Relaxed crystal structures

Mn2FeB2 (Cmmm), relaxed in r2SCAN:
{"group": "Cmmm", "cell": {"a": 2.926, "b": 10.662, "c": 2.905}, "sites": [["Mn", "4i", 0, 0.1406, 0], ["Fe", "2c", 0.5, 0, 0.5], ["B", "4j", 0, 0.2966, 0.5]]}
